Relaxed surfaces of Mg2HfO4 (P4122)

Miller indices refer to the conventional cell with roughly a = 6.1 Å, c = 8.6 Å. A slab's termination, or an adsorbate's site, needn't be the most stable one. Unless it was free, the lattice is the bulk crystal's, which may come from another functional.

A (110) slab (12 Hf, 24 Mg and 48 O atoms), relaxed in r2SCAN+rVV10:
84
Lattice="8.6137 0 0 0 8.6646 0 0 0 27.9969" pbc="T T F"
Mg 6.033 1.37 8.378
O 6.237 7.975 8.417
O 8.598 1.242 8.532
O 4.468 5.555 8.536
O 4.126 1.036 8.628
O 2.011 3.171 8.564
Mg 0.016 3.282 8.587
O 6.527 3.256 8.644
Mg 6.4 5.311 8.55
O 8.36 5.274 8.63
O 2.293 7.807 8.703
Hf 2.014 1.192 8.772
Hf 4.284 7.506 8.774
Mg 3.242 4.338 9.532
Mg 7.685 8.552 9.648
Hf 0.064 5.496 10.546
O 6.36 1.187 10.627
O 2.181 1.07 10.731
Hf 6.446 3.25 10.709
O 8.516 3.379 10.739
O 6.532 5.35 10.679
O 4.239 7.655 10.732
Mg 4.253 1.071 10.821
O 2.113 5.487 10.837
O 0.119 7.496 10.83
Mg 2.158 7.661 10.84
O 4.368 3.209 10.874
Mg 1.048 2.217 11.872
Mg 5.378 6.476 11.862
Mg 6.448 0.985 12.777
O 6.374 3.151 12.816
O 0.081 5.483 12.791
Mg 8.604 7.627 12.843
O 4.375 1.145 12.854
O 2.091 7.518 12.884
O 8.515 1.033 12.955
Hf 4.279 3.163 13.026
O 2.219 3.353 13.023
O 4.227 5.3 13.01
Hf 2.13 5.499 12.996
O 6.523 7.631 12.972
Mg 7.549 4.339 13.975
Mg 3.242 8.658 14.022
O 6.526 0.979 14.974
Hf 8.586 1.169 14.971
O 4.208 3.299 15.042
O 2.217 5.366 15.025
Hf 6.437 7.498 15.001
O 8.533 7.697 14.986
O 0.068 3.188 15.143
O 6.398 5.479 15.113
O 2.068 1.181 15.181
Mg 2.141 3.347 15.22
Mg 4.298 5.37 15.154
O 4.388 7.514 15.206
Mg 5.355 2.115 16.125
Mg 1.071 6.521 16.135
O 0.062 1.123 17.123
Mg 8.56 3.261 17.176
Mg 6.465 5.336 17.157
O 4.425 5.501 17.167
O 6.42 7.51 17.16
O 4.209 0.953 17.258
Hf 2.139 1.082 17.288
O 6.488 3.262 17.266
O 8.546 5.342 17.265
O 2.225 7.647 17.318
O 2.053 3.146 17.37
Hf 4.371 7.501 17.451
Mg 3.378 4.445 18.349
Mg 7.549 8.659 18.465
Hf 6.321 3.14 19.225
Hf 8.591 5.491 19.223
O 6.599 5.19 19.294
O 2.22 1.076 19.353
Mg 4.323 1.05 19.41
O 6.318 1.162 19.433
O 8.433 3.296 19.369
Mg 2.093 7.686 19.447
O 4.053 7.723 19.367
O 4.291 3.091 19.464
O 0.161 7.442 19.461
Mg 1.726 2.963 19.619
O 1.93 5.022 19.58

A (001) slab (16 Hf, 32 Mg and 64 O atoms), relaxed in r2SCAN+rVV10 with the first 58 atoms held:
112
Lattice="6.1268 0 0 0 12.2536 0 0 0 32.2274" pbc="T T F"
Mg 4.58 1.547 11.807
Mg 4.58 7.674 11.807
O 0.066 4.584 12.809
O 2.926 4.573 12.807
O 0.066 10.711 12.809
O 2.926 10.7 12.807
Mg 1.411 0 12.884
Hf 1.397 3.063 12.884
Mg 1.411 6.127 12.884
Hf 1.397 9.19 12.884
O 0.066 1.543 12.959
O 2.926 1.553 12.96
O 0.066 7.669 12.959
O 2.926 7.68 12.96
Mg 4.58 4.58 13.96
Mg 4.58 10.707 13.96
O 1.543 0.066 14.962
Mg 0 1.411 15.037
Hf 3.063 1.397 15.037
O 1.553 2.926 14.961
O 1.543 6.192 14.962
Mg 0 7.538 15.037
Hf 3.063 7.524 15.037
O 1.553 9.053 14.961
O 4.584 0.066 15.112
O 4.573 2.926 15.113
O 4.584 6.192 15.112
O 4.573 9.053 15.113
Mg 1.547 4.58 16.114
Mg 1.547 10.707 16.114
O 6.061 1.543 17.115
O 3.201 1.553 17.114
O 3.201 7.68 17.114
O 6.061 7.669 17.115
Mg 4.716 0 17.19
Hf 4.729 3.063 17.19
Mg 4.716 6.127 17.19
Hf 4.729 9.19 17.19
O 3.201 4.573 17.266
O 6.061 4.584 17.265
O 3.201 10.7 17.266
O 6.061 10.711 17.265
Mg 1.547 1.547 18.267
Mg 1.547 7.674 18.267
O 4.573 3.201 19.268
Mg 0 4.716 19.344
Hf 3.063 4.729 19.344
O 4.584 6.061 19.269
O 4.573 9.327 19.268
Mg 0 10.843 19.344
Hf 3.063 10.856 19.344
O 4.584 12.188 19.269
O 1.553 3.201 19.42
O 1.543 6.061 19.419
O 1.553 9.327 19.42
O 1.543 12.188 19.419
Mg 4.58 1.547 20.421
Mg 4.58 7.674 20.421
O 3.062 1.538 8.41
O 6.095 1.563 8.437
O 3.391 7.716 8.499
O 6.099 7.764 8.494
O 5.944 4.432 8.625
Mg 4.819 6.238 8.631
Hf 4.743 9.184 8.633
O 6.006 10.895 8.607
Mg 1.453 0.049 8.691
Mg 4.601 0.065 8.664
Hf 4.582 2.936 8.743
O 3.102 4.37 8.704
O 3.211 10.832 8.672
Mg 1.481 3.005 8.774
Mg 1.661 7.726 9.479
O 4.637 9.324 10.625
O 4.551 3.175 10.695
Mg 6.114 4.744 10.742
Hf 3.023 4.81 10.74
O 4.604 6.064 10.652
Hf 3.057 10.841 10.745
Mg 6.105 10.836 10.743
O 1.526 12.098 10.721
O 4.572 12.199 10.705
O 1.507 3.329 10.791
O 1.542 6.131 10.774
O 1.592 9.292 10.815
O 0.142 4.609 21.361
O 0.01 10.724 21.447
O 2.928 1.54 21.548
Hf 1.401 3.044 21.467
O 2.963 4.567 21.489
Mg 1.432 6.163 21.481
O 0.056 7.63 21.531
O 2.93 7.666 21.543
Hf 1.335 9.236 21.546
O 2.9 10.692 21.452
O 0.025 1.602 21.559
Mg 1.359 12.234 21.577
Mg 4.81 4.553 22.562
Mg 4.583 10.677 22.757
Hf 3.088 1.4 23.544
O 1.495 3.009 23.548
Hf 3.106 7.657 23.522
O 1.495 8.874 23.534
O 1.471 0.319 23.606
Mg 6.049 1.528 23.619
O 1.536 6.187 23.631
Mg 6.063 7.482 23.589
O 4.588 0.171 23.695
O 4.341 6.041 23.746
O 4.612 8.909 23.7
O 4.263 3.093 23.79
Mg 2.646 4.594 23.88

A (210) slab (16 Hf, 32 Mg and 64 O atoms), relaxed in r2SCAN+rVV10:
112
Lattice="8.6137 0 0 0 13.7 0 0 0 27.203" pbc="T T F"
O 6.289 12.415 7.46
Mg 6.388 0.576 7.952
O 4.427 0.888 8.093
O 8.286 1.018 8.258
O 6.308 3.068 8.676
O 6.216 9.543 8.79
Hf 4.34 2.659 8.939
O 2.258 2.948 8.934
Mg 8.343 2.845 9.04
Mg 4.347 9.521 8.951
Hf 6.526 11.51 9.077
Mg 3.555 13.176 9.052
O 0.062 4.849 9.383
O 8.544 11.712 9.425
O 4.259 11.414 9.474
O 4.211 4.695 9.578
Mg 6.383 4.821 9.622
Hf 2.115 4.85 9.718
Hf 8.586 0.052 9.926
O 6.491 13.507 10.044
O 2.02 6.817 10.059
Mg 0.023 6.794 10.194
O 2.092 13.696 10.246
O 6.608 6.728 10.261
Mg 6.439 8.767 10.619
Mg 0.704 10.488 10.647
O 0.131 1.905 10.805
O 4.23 2.085 10.823
O 8.51 8.752 10.844
O 4.277 8.94 10.783
Mg 2.13 2.061 10.92
O 6.389 10.842 11.379
Mg 5.466 0.658 11.523
O 2.202 4.098 11.529
Mg 3.154 7.506 11.514
O 6.252 4.239 11.61
Hf 4.372 10.869 11.597
Mg 4.252 3.997 11.666
O 2.238 11.02 11.688
O 0.073 13.074 12.103
Hf 6.391 6.145 12.202
O 4.229 12.886 12.174
O 8.495 6.282 12.252
Hf 2.124 13.063 12.315
O 4.3 6.075 12.366
O 2.053 1.317 12.836
Mg 8.576 1.477 12.753
O 6.472 8.178 12.774
Hf 8.547 8.327 12.844
Mg 1.003 4.791 12.948
Mg 7.448 11.696 12.882
O 6.544 1.378 13
O 2.019 8.26 13.005
Mg 6.464 3.374 13.467
O 0.039 10.232 13.532
O 4.214 10.358 13.544
O 8.521 3.342 13.659
O 4.346 3.468 13.671
Mg 2.157 10.326 13.736
O 6.326 5.44 14.198
O 2.237 12.322 14.203
Mg 3.141 2.004 14.321
Mg 5.31 8.909 14.255
Hf 4.24 5.373 14.359
O 2.165 5.522 14.429
O 6.36 12.383 14.367
Mg 4.269 12.223 14.45
O 8.607 7.625 14.837
Hf 6.431 0.637 14.888
O 8.535 0.814 15.029
O 4.188 7.418 14.951
Hf 2.084 7.555 15.001
O 4.38 0.626 15.1
O 6.544 2.68 15.515
Mg 8.559 9.703 15.537
Hf 0.065 2.831 15.606
O 1.946 9.461 15.593
Mg 7.461 6.194 15.689
O 6.509 9.602 15.674
Mg 1.159 13.042 15.68
O 2.082 2.858 15.824
Mg 6.437 11.639 16.283
O 8.584 4.76 16.42
O 4.203 4.948 16.359
O 8.537 11.615 16.38
O 4.438 11.795 16.398
Mg 5.011 3.212 16.556
Mg 2.132 4.933 16.584
O 2.301 6.972 16.942
O 6.399 0.004 16.957
Mg 4.33 6.906 17.009
O 6.327 6.883 17.144
O 2.184 0.193 17.159
Hf 4.279 13.648 17.277
Hf 6.422 8.85 17.485
Mg 2.076 8.879 17.581
O 8.518 9.004 17.625
O 8.565 2.286 17.729
O 4.237 1.988 17.778
O 4.369 8.851 17.82
Hf 2.219 2.19 18.126
Mg 7.862 0.524 18.151
Mg 4.036 10.855 18.163
Mg 0.04 4.179 18.252
O 6.565 10.752 18.269
Hf 0.033 11.041 18.264
O 1.909 4.157 18.413
O 2.002 10.632 18.527
O 3.979 12.682 18.945
O 0.12 12.812 19.11
Mg 2.081 13.124 19.251
O 1.982 1.285 19.743

A (112) slab (16 Hf, 32 Mg and 64 O atoms), relaxed in r2SCAN+rVV10:
112
Lattice="8.6646 0 0 0 12.2177 0 0 0 27.4" pbc="T T F"
O 4.755 6.851 7.684
O 5.755 9.751 7.77
O 1.337 8.648 7.88
O 1.323 5.626 7.996
Mg 8.169 9.521 7.982
Hf 2.743 6.976 8.081
Hf 5.515 8.128 9.021
O 7.592 11.187 9.045
O 7.264 2.248 9.071
O 3.349 2.332 9.13
Mg 2.185 4.072 9.113
Mg 8.627 6.583 9.128
Hf 5.456 11.156 9.126
O 3.417 11.399 9.086
O 7.249 5.238 9.157
O 7.537 8.24 9.251
Mg 2.245 9.787 9.25
Mg 5.323 2.313 9.362
Mg 5.315 5.348 9.405
O 3.388 5.535 9.446
O 3.452 8.291 9.491
Mg 8.21 0.695 9.624
O 5.338 0.618 10.399
Hf 3.117 0.783 10.388
Hf 7.551 3.755 10.427
O 5.524 9.825 10.532
O 5.468 3.772 10.615
O 1.144 0.688 10.669
O 0.984 3.786 10.672
O 5.458 6.9 10.662
Mg 7.618 9.779 10.7
O 1.179 6.81 10.808
O 0.995 9.859 10.769
Mg 3.496 6.817 10.977
O 7.632 2.267 11.994
O 3.191 2.024 12.098
O 7.709 5.127 12.107
Hf 1.163 8.368 12.147
Mg 1.009 11.412 12.103
O 3.19 11.493 12.052
Mg 6.451 0.706 12.183
Mg 0.991 2.156 12.185
Mg 4.287 3.736 12.183
Hf 1.16 5.206 12.234
Mg 6.573 6.779 12.245
Mg 4.342 9.836 12.215
O 7.599 11.288 12.158
O 3.182 5.363 12.342
O 7.695 8.445 12.286
O 3.168 8.274 12.352
O 1.038 3.684 13.55
O 1.155 0.635 13.567
Mg 7.589 3.656 13.556
O 1.116 6.805 13.591
O 0.969 9.879 13.615
Hf 3.179 0.571 13.664
Hf 7.511 9.948 13.736
O 5.301 0.641 13.785
O 5.448 3.715 13.809
Mg 3.256 6.864 13.844
O 5.487 9.884 13.833
O 5.371 6.835 13.85
O 7.501 2.246 15.048
O 3.362 2.074 15.114
O 7.514 5.156 15.058
Mg 0.01 0.683 15.185
Mg 2.24 3.741 15.155
Hf 5.493 5.313 15.166
Mg 8.619 6.783 15.217
Mg 5.323 8.363 15.215
Mg 2.119 9.813 15.217
O 3.267 11.449 15.242
Hf 5.495 2.152 15.253
O 3.376 5.392 15.293
O 7.524 8.496 15.302
O 7.523 11.244 15.348
Mg 5.341 11.325 15.297
O 3.3 8.252 15.406
Mg 7.828 3.702 16.423
O 5.327 0.661 16.631
O 5.511 3.71 16.592
Mg 3.285 0.74 16.7
O 1.125 3.619 16.738
O 5.316 6.734 16.728
O 5.476 9.831 16.731
O 1.136 6.747 16.785
O 1.192 0.694 16.868
Hf 3.219 6.764 16.973
Hf 7.45 9.736 17.012
O 1.006 9.902 17.001
Mg 3.877 9.824 17.776
O 7.784 2.228 17.909
O 7.72 4.985 17.954
Mg 0.982 5.172 17.995
Mg 0.991 8.207 18.038
Mg 6.577 0.733 18.15
O 3.205 2.279 18.149
O 2.917 5.281 18.243
Mg 4.295 3.936 18.272
Mg 6.517 6.447 18.287
O 7.681 8.187 18.27
O 2.932 8.271 18.329
O 7.749 11.338 18.314
Hf 1.124 11.581 18.274
Hf 1.183 2.392 18.379
O 3.26 11.55 18.355
Hf 7.075 3.543 19.319
Mg 3.837 0.998 19.418
O 5.655 4.893 19.404
O 5.669 1.871 19.52
O 1.423 0.768 19.63
O 0.423 3.668 19.716

A (001) slab (16 Hf, 32 Mg and 64 O atoms), relaxed in r2SCAN+rVV10:
112
Lattice="8.6646 0 0 0 8.6646 0 0 0 32.2274" pbc="T T F"
O 5.022 7.827 8.394
Mg 2.952 7.954 8.356
O 7.458 0.959 8.52
O 1.233 3.411 8.505
O 3.112 5.552 8.48
O 5.183 3.08 8.649
Mg 3.248 3.38 8.621
O 1.077 7.495 8.583
Mg 7.75 7.708 8.63
Hf 5.504 1.136 8.707
O 3.28 1.205 8.695
Hf 1.124 5.37 8.691
O 7.751 5.685 8.683
Mg 0.013 2.186 9.483
Mg 4.498 6.353 9.592
O 5.299 1.159 10.695
Hf 3.082 1.258 10.742
O 3.272 3.243 10.71
Mg 5.332 3.318 10.691
O 0.982 5.489 10.677
Hf 7.467 5.493 10.693
O 7.597 7.531 10.68
Mg 0.974 7.677 10.726
O 3.15 7.707 10.698
O 1.094 1.058 10.802
O 7.517 3.355 10.771
O 5.48 5.328 10.847
Mg 6.489 0.002 11.837
Mg 2.134 4.34 11.86
O 3.163 0.963 12.801
O 5.485 3.27 12.803
O 7.521 5.295 12.793
Hf 3.179 7.485 12.818
O 1.154 7.608 12.787
Mg 0.989 0.98 12.9
Hf 7.5 3.148 12.853
Mg 5.347 5.304 12.906
O 5.308 7.489 12.948
O 7.626 1.133 12.975
O 0.978 3.154 12.971
O 3.3 5.476 12.956
Mg 4.33 2.148 13.956
Mg 0.001 6.479 13.95
O 7.689 3.172 14.949
O 3.353 7.505 14.915
Mg 7.658 1.001 15.043
O 1.04 1.134 14.972
Hf 1.165 3.149 15.045
Mg 3.32 5.344 15.034
O 5.373 5.47 14.969
Hf 5.498 7.487 15.033
O 5.488 0.969 15.108
O 3.185 3.292 15.105
O 1.154 5.305 15.119
O 7.517 7.614 15.107
Mg 6.527 4.339 16.12
Mg 2.195 8.658 16.107
O 7.517 1.04 17.123
O 1.156 3.363 17.119
O 3.184 5.383 17.121
O 5.486 7.692 17.108
Hf 5.498 1.183 17.183
Mg 3.326 3.332 17.184
Hf 1.165 5.51 17.194
Mg 7.653 7.653 17.193
O 3.357 1.16 17.278
O 5.372 3.199 17.255
O 7.685 5.492 17.313
O 1.04 7.527 17.258
Mg 8.663 2.184 18.271
Mg 4.333 6.517 18.277
O 5.311 1.178 19.257
O 3.294 3.199 19.252
Mg 5.322 3.352 19.328
O 0.976 5.507 19.279
O 7.632 7.521 19.272
Mg 1.014 7.693 19.322
O 1.152 1.063 19.424
Hf 3.168 1.184 19.375
O 7.495 3.369 19.427
O 5.487 5.389 19.44
Hf 7.511 5.512 19.409
O 3.189 7.702 19.435
Mg 2.156 4.33 20.39
Mg 6.466 8.657 20.368
O 5.426 3.275 21.425
O 1.148 7.669 21.38
Mg 1 1.015 21.536
O 3.185 0.977 21.456
O 7.604 1.089 21.518
Hf 7.414 3.074 21.486
O 0.966 3.173 21.532
Mg 5.306 5.32 21.501
O 7.482 5.29 21.53
O 3.264 5.465 21.547
Hf 3.134 7.504 21.534
O 5.315 7.508 21.55
Mg 0.165 6.644 22.636
Mg 4.345 2.146 22.744
O 7.612 3.127 23.533
Hf 1.171 3.196 23.52
O 3.418 7.312 23.544
Hf 5.456 7.627 23.536
Mg 7.58 0.952 23.607
O 0.85 1.253 23.578
Mg 3.417 5.289 23.598
O 5.409 5.502 23.644
O 5.565 0.921 23.722
O 3.125 3.374 23.707
O 7.444 7.445 23.747
O 0.69 5.17 23.833
Mg 7.284 5.043 23.871

A (001) slab (24 Hf, 48 Mg and 96 O atoms), relaxed in r2SCAN+rVV10 with the first 58 atoms held:
168
Lattice="6.1268 0 0 0 12.2536 0 0 0 40.841" pbc="T T F"
Mg 1.547 4.58 16.114
Mg 1.547 10.707 16.114
O 6.061 1.543 17.115
O 3.201 1.553 17.114
O 3.201 7.68 17.114
O 6.061 7.669 17.115
Mg 4.716 0 17.19
Hf 4.729 3.063 17.19
Mg 4.716 6.127 17.19
Hf 4.729 9.19 17.19
O 3.201 4.573 17.266
O 6.061 4.584 17.265
O 3.201 10.7 17.266
O 6.061 10.711 17.265
Mg 1.547 1.547 18.267
Mg 1.547 7.674 18.267
O 4.573 3.201 19.268
Mg 0 4.716 19.344
Hf 3.063 4.729 19.344
O 4.584 6.061 19.269
O 4.573 9.327 19.268
Mg 0 10.843 19.344
Hf 3.063 10.856 19.344
O 4.584 12.188 19.269
O 1.553 3.201 19.42
O 1.543 6.061 19.419
O 1.553 9.327 19.42
O 1.543 12.188 19.419
Mg 4.58 1.547 20.421
Mg 4.58 7.674 20.421
O 0.066 4.584 21.422
O 2.926 4.573 21.421
O 0.066 10.711 21.422
O 2.926 10.7 21.421
Mg 1.411 0 21.497
Hf 1.397 3.063 21.497
Mg 1.411 6.127 21.497
Hf 1.397 9.19 21.497
O 0.066 1.543 21.572
O 2.926 1.553 21.573
O 0.066 7.669 21.572
O 2.926 7.68 21.573
Mg 4.58 4.58 22.574
Mg 4.58 10.707 22.574
O 1.543 0.066 23.576
O 1.553 2.926 23.575
O 1.543 6.192 23.576
O 1.553 9.053 23.575
O 4.584 0.066 23.726
Mg 0 1.411 23.651
Hf 3.063 1.397 23.651
O 4.573 2.926 23.727
O 4.584 6.192 23.726
Mg 0 7.538 23.651
Hf 3.063 7.524 23.651
O 4.573 9.053 23.727
Mg 1.547 4.58 24.727
Mg 1.547 10.707 24.727
O 3.072 1.53 8.413
O 6.107 1.555 8.441
O 3.397 7.712 8.481
O 6.106 7.757 8.478
O 5.95 4.422 8.624
Mg 4.822 6.227 8.611
Hf 4.751 9.177 8.626
O 6.018 10.887 8.609
Mg 1.468 0.047 8.697
Mg 4.614 0.058 8.669
O 3.121 4.367 8.697
O 3.224 10.826 8.68
Hf 4.59 2.921 8.764
Mg 1.489 3.012 8.752
Mg 1.669 7.722 9.462
O 4.615 6.071 10.635
O 4.651 9.311 10.619
O 4.549 3.157 10.713
Hf 3.035 4.825 10.732
Mg 6.12 4.754 10.732
Mg 6.119 10.821 10.737
O 1.541 12.085 10.725
O 4.586 12.189 10.716
O 1.51 3.335 10.76
O 1.547 6.137 10.765
O 1.607 9.282 10.808
Hf 3.077 10.828 10.755
Mg 4.606 7.669 11.808
Mg 4.569 1.512 11.857
Hf 1.396 3.05 12.817
O 0.065 4.59 12.801
O 2.931 4.584 12.783
O 0.074 10.69 12.803
O 2.942 10.689 12.824
Mg 1.41 12.25 12.849
Mg 1.407 6.127 12.894
Hf 1.41 9.17 12.869
O 0.074 1.538 12.952
O 2.905 1.546 12.953
O 0.071 7.663 12.969
O 2.95 7.668 12.96
Mg 4.583 4.58 13.959
Mg 4.595 10.71 13.974
O 1.551 2.943 14.922
O 1.536 0.067 14.957
Hf 3.044 1.405 15.036
Mg 6.124 1.424 15.025
O 1.55 6.194 14.964
Mg 0.007 7.541 15.043
Hf 3.069 7.523 15.039
O 1.562 9.049 14.955
O 4.577 0.08 15.103
O 4.568 2.929 15.111
O 4.588 6.192 15.113
O 4.581 9.054 15.117
O 6.055 1.536 25.736
O 3.201 1.551 25.727
O 3.194 7.681 25.726
O 6.054 7.681 25.739
Hf 4.732 3.061 25.798
Mg 4.713 6.135 25.795
Hf 4.713 9.204 25.81
Mg 4.691 12.242 25.821
O 3.21 4.576 25.899
O 6.062 4.585 25.859
O 3.173 10.695 25.921
O 6.054 10.711 25.884
Mg 1.548 1.505 26.875
Mg 1.545 7.702 26.896
O 4.608 3.201 27.876
Mg 0.058 4.737 27.897
O 4.623 6.058 27.873
O 4.561 9.326 27.887
O 4.561 12.165 27.885
O 1.613 3.191 27.991
Hf 3.119 4.732 27.976
O 1.606 6.061 28.011
Hf 3.037 10.831 28.04
Mg 6.108 10.83 27.981
O 1.525 9.324 28.093
O 1.52 12.181 28.085
Mg 4.564 1.527 28.98
Mg 4.593 7.68 29.005
O 0.163 4.606 29.929
Hf 1.4 3.025 30.032
O 2.924 1.521 30.141
O 0.004 1.605 30.149
O 2.978 4.556 30.107
Mg 1.446 6.158 30.076
O 0.054 7.614 30.149
O 2.883 10.681 30.116
O 6.11 10.711 30.093
O 2.937 7.673 30.153
Hf 1.308 9.226 30.212
Mg 1.317 12.233 30.21
Mg 4.846 4.537 31.153
Mg 4.572 10.667 31.418
Hf 3.078 1.398 32.136
O 1.497 3.006 32.12
Hf 3.121 7.632 32.129
O 1.451 0.329 32.219
Mg 6.029 1.551 32.22
O 1.553 6.164 32.225
Mg 6.067 7.439 32.215
O 1.498 8.84 32.183
O 4.577 0.173 32.32
O 4.368 6.024 32.34
O 4.621 8.886 32.333
O 4.28 3.078 32.378
Mg 2.665 4.572 32.436

A (110) slab (20 Hf, 40 Mg and 80 O atoms), relaxed in r2SCAN+rVV10 with the first 54 atoms held:
140
Lattice="8.6137 0 0 0 8.6646 0 0 0 36.6616" pbc="T T F"
O 6.536 0.971 15
Hf 0 1.178 14.987
O 4.232 3.288 15.028
O 2.228 5.377 15.028
Hf 6.46 7.487 14.987
O 8.538 7.694 15
O 0.075 3.195 15.12
O 6.385 5.469 15.12
O 2.077 1.165 15.194
Mg 2.153 3.335 15.167
Mg 4.307 5.33 15.167
O 4.383 7.5 15.194
Mg 5.384 2.145 16.165
Mg 1.077 6.52 16.165
O 0.076 1.165 17.135
O 6.384 7.5 17.135
O 2.078 3.195 17.209
Mg 0 3.335 17.162
Mg 6.46 5.33 17.162
O 4.382 5.469 17.209
O 4.231 0.971 17.329
Hf 2.153 1.178 17.343
O 6.535 3.288 17.302
O 8.539 5.377 17.302
Hf 4.307 7.487 17.343
O 2.229 7.694 17.329
Mg 7.537 0 18.31
Mg 3.23 4.332 18.352
Hf 6.46 3.154 19.319
O 8.538 3.362 19.332
O 6.536 5.303 19.332
Hf 0 5.51 19.319
O 2.228 1.044 19.36
O 4.232 7.62 19.36
Mg 4.307 0.998 19.499
O 6.385 1.137 19.453
O 4.383 3.168 19.526
O 2.077 5.497 19.526
O 0.075 7.528 19.453
Mg 2.153 7.667 19.499
Mg 1.077 2.187 20.497
Mg 5.384 6.477 20.497
Mg 6.46 0.998 21.494
O 4.382 1.137 21.541
O 6.384 3.168 21.468
O 0.076 5.497 21.468
O 2.078 7.528 21.541
Mg 0 7.667 21.494
O 8.539 1.044 21.634
O 6.535 7.62 21.634
Hf 4.307 3.154 21.675
O 2.229 3.362 21.662
O 4.231 5.303 21.662
Hf 2.153 5.51 21.675
Mg 6.043 1.37 8.372
O 6.246 7.975 8.412
O 8.609 1.243 8.529
Mg 6.411 5.313 8.549
O 4.478 5.555 8.533
O 4.137 1.036 8.624
O 2.022 3.172 8.56
Mg 0.028 3.286 8.584
O 6.54 3.257 8.638
O 8.371 5.277 8.633
O 2.301 7.809 8.699
Hf 2.024 1.194 8.771
Hf 4.292 7.507 8.769
Mg 3.251 4.34 9.531
Mg 7.695 8.551 9.642
Hf 0.074 5.497 10.55
O 6.372 1.185 10.624
O 2.19 1.072 10.73
Hf 6.459 3.247 10.702
O 8.528 3.379 10.737
O 6.541 5.348 10.679
O 4.248 7.654 10.726
Mg 4.266 1.068 10.818
O 2.122 5.49 10.836
O 0.127 7.499 10.828
Mg 2.167 7.661 10.834
O 4.38 3.207 10.865
Mg 1.054 2.216 11.873
Mg 5.384 6.475 11.856
Mg 6.462 0.991 12.787
O 4.387 1.142 12.849
O 6.386 3.15 12.809
O 0.089 5.49 12.793
Mg 0.006 7.635 12.84
O 2.1 7.523 12.878
O 8.526 1.033 12.966
Hf 4.295 3.163 13.014
O 2.232 3.355 13.018
O 4.237 5.299 13.009
Hf 2.142 5.508 13.003
O 6.533 7.631 12.966
Mg 3.24 0.004 14.017
Mg 7.55 4.341 13.972
Mg 7.547 4.329 22.645
Mg 3.243 8.655 22.689
O 6.538 0.978 23.643
Hf 8.602 1.17 23.647
O 4.219 3.299 23.695
O 2.227 5.366 23.696
Hf 6.449 7.489 23.659
O 8.544 7.698 23.652
O 0.08 3.19 23.812
Mg 4.313 5.362 23.821
O 6.407 5.474 23.783
O 2.08 1.182 23.853
Mg 2.155 3.341 23.874
O 4.396 7.507 23.869
Mg 5.361 2.116 24.789
Mg 1.078 6.522 24.806
O 0.074 1.125 25.797
Mg 8.573 3.264 25.844
Mg 6.474 5.336 25.827
O 4.434 5.498 25.834
O 6.429 7.507 25.825
O 4.221 0.953 25.925
O 6.497 3.261 25.932
O 8.555 5.343 25.936
Hf 2.152 1.085 25.96
O 2.066 3.147 26.038
O 2.234 7.649 25.983
Hf 4.381 7.5 26.112
Mg 3.388 4.446 27.02
Mg 7.557 8.657 27.131
Hf 6.331 3.138 27.891
Hf 8.599 5.49 27.893
O 2.233 1.075 28.024
O 8.443 3.296 28.037
O 6.608 5.188 27.962
O 4.064 7.72 28.029
Mg 4.335 1.046 28.078
O 6.329 1.16 28.102
O 4.302 3.089 28.133
O 0.171 7.442 28.128
Mg 2.104 7.684 28.113
O 1.94 5.022 28.25
Mg 1.736 2.962 28.289
